Relaxed surfaces of GdNiGa2 (Cmcm)

Miller indices refer to the conventional cell with roughly a = 4.1 Å, b = 10.0 Å, c = 6.6 Å. A slab's termination, or an adsorbate's site, needn't be the most stable one. Unless it was free, the lattice is the bulk crystal's, which may come from another functional.

A (010) slab (12 Ga, 6 Gd and 6 Ni atoms, net moment 44.1 μB), relaxed in r2SCAN:
24
Lattice="4.0767 0 0 0 6.6552 0 0 0 29.4808" pbc="T T F"
Gd 0 1.664 7.881
Ga 2.038 3.721 8.607
Ga 2.038 6.262 8.607
Ni 0 4.991 9.204
Ni 2.038 1.664 10.033
Ga 0 0.357 10.634
Ga 0 2.971 10.634
Gd 2.038 4.991 11.51
Gd 2.038 1.664 12.834
Ga 0 3.7 13.735
Ga 0 6.283 13.735
Ni 2.038 4.991 14.368
Ni 0 1.664 15.112
Ga 2.038 0.372 15.746
Ga 2.038 2.956 15.746
Gd 0 4.991 16.646
Gd 0 1.664 17.971
Ga 2.038 3.684 18.847
Ga 2.038 6.298 18.847
Ni 0 4.991 19.447
Ni 2.038 1.664 20.276
Ga 0 0.393 20.873
Ga 0 2.935 20.873
Gd 2.038 4.991 21.6

A (021) slab (12 Ga, 6 Gd and 6 Ni atoms, net moment 44.7 μB), relaxed in r2SCAN:
24
Lattice="4.0767 0 0 2.0383 8.416 0 0 0 26.6347" pbc="T T F"
Gd 4.077 1.752 7.795
Ga 4.077 7.905 8.204
Ga 2.038 4.045 8.545
Ni 2.038 6.589 8.607
Ga 4.077 5.608 9.513
Ni 4.077 3.23 10.03
Ga 2.038 1.861 10.233
Gd 2.038 8.093 10.774
Gd 2.038 4.633 11.693
Ga 4.077 2.464 12.359
Ni 2.038 1.063 12.613
Ga 4.077 7.012 12.759
Ga 4.077 0.338 13.875
Ni 2.038 6.287 14.022
Ga 4.077 4.886 14.276
Gd 2.038 2.717 14.941
Gd 4.077 7.673 15.861
Ga 2.038 5.489 16.402
Ni 4.077 4.12 16.605
Ga 4.077 1.743 17.121
Ni 2.038 0.761 18.028
Ga 2.038 3.305 18.09
Ga 2.038 7.861 18.431
Gd 4.077 5.598 18.84

A (170) slab (32 Ga, 16 Gd and 16 Ni atoms, net moment 118.9 μB), relaxed in r2SCAN:
64
Lattice="6.6552 0 0 0 15.1699 0 0 0 26.5663" pbc="T T F"
Gd 4.991 1.793 7.913
Ga 0.331 14.705 8.029
Ga 2.996 14.705 8.029
Ni 1.664 12.686 8.227
Ni 1.664 1.313 9.121
Ga 3.757 12.067 9.088
Ga 6.226 12.067 9.088
Gd 4.991 5.626 9.238
Gd 1.664 9.872 9.212
Ni 4.991 14.248 9.224
Ga 0.39 3.451 9.25
Ga 2.937 3.451 9.25
Gd 4.991 9.504 10.449
Ga 3.687 0.817 10.49
Ga 6.296 0.817 10.49
Ni 1.664 5.159 10.508
Ni 4.991 2.946 10.602
Ga 0.377 7.287 10.583
Ga 2.951 7.287 10.583
Gd 1.664 13.723 10.646
Ni 1.664 9.019 11.847
Ga 3.686 4.675 11.851
Ga 6.297 4.675 11.851
Ni 4.991 6.802 11.936
Gd 4.991 13.35 11.886
Gd 1.664 2.444 11.97
Ga 0.36 11.121 11.971
Ga 2.968 11.121 11.971
Gd 4.991 2.003 13.231
Ga 3.692 8.547 13.157
Ga 6.291 8.547 13.157
Gd 1.664 6.337 13.335
Ni 4.991 10.672 13.293
Ni 1.664 12.838 13.273
Ga 0.364 14.963 13.409
Ga 2.963 14.963 13.409
Ni 1.664 1.538 14.63
Gd 4.991 5.896 14.597
Ga 3.688 12.389 14.596
Ga 6.295 12.389 14.596
Ga 0.359 3.665 14.716
Ga 2.969 3.665 14.716
Gd 1.664 10.16 14.681
Ni 4.991 14.491 14.719
Gd 4.991 9.787 15.92
Ga 3.704 1.053 15.983
Ga 6.279 1.053 15.983
Ni 1.664 5.394 15.964
Ni 4.991 3.181 16.058
Ga 0.36 7.523 16.077
Ga 2.968 7.523 16.077
Gd 1.664 14.006 16.117
Gd 1.664 2.714 17.328
Ga 3.718 4.889 17.316
Ga 6.265 4.889 17.316
Ni 1.664 9.262 17.343
Ni 4.991 7.027 17.445
Gd 4.991 13.638 17.354
Ga 0.429 11.443 17.478
Ga 2.899 11.443 17.478
Ni 4.991 10.824 18.34
Ga 3.659 8.805 18.537
Ga 6.324 8.805 18.537
Gd 1.664 6.547 18.653

A (112) slab (20 Ga, 10 Gd and 10 Ni atoms, net moment 73.2 μB), relaxed in r2SCAN:
40
Lattice="5.5401 0 0 -2.5403 10.0881 0 0 0 26.7054" pbc="T T F"
Ga 2.28 1.633 7.654
Ni -1.242 9.62 8.073
Gd 4.187 4.11 8.15
Ga -1.47 7.22 8.165
Gd 1.386 8.837 8.369
Ga 1.565 5.747 8.45
Ni 1.34 3.435 8.911
Ga -0.082 1.314 8.993
Ni 2.706 6.851 10.329
Ga -1.51 8.901 10.286
Gd 2.672 1.36 10.651
Ga 2.615 4.409 10.762
Ga -0.022 3.048 10.914
Gd -0.136 6.059 10.984
Ni 5.332 0.608 11.433
Ga 1.431 8.6 11.481
Ga 2.555 6.13 12.701
Ni 1.255 4.005 12.809
Ga 1.125 1.573 13.244
Gd -1.402 8.648 13.235
Ga 3.956 0.203 13.461
Gd 3.943 3.216 13.471
Ni 1.285 7.859 13.896
Ga -0.015 5.734 14.005
Ga 1.11 3.264 15.225
Ni -0.251 1.168 15.273
Gd 2.676 5.805 15.721
Ga 2.562 8.817 15.791
Ga -0.075 7.455 15.944
Gd 2.408 0.416 16.055
Ga 4.051 2.963 16.419
Ni -0.166 5.013 16.376
Ga 5.163 0.462 17.712
Ni 1.2 8.43 17.794
Gd 1.154 3.027 18.337
Ga 0.975 6.117 18.255
Ga 4.011 4.644 18.54
Ni 3.782 2.244 18.633
Gd -1.646 7.754 18.555
Ga 2.8 0.143 19.051
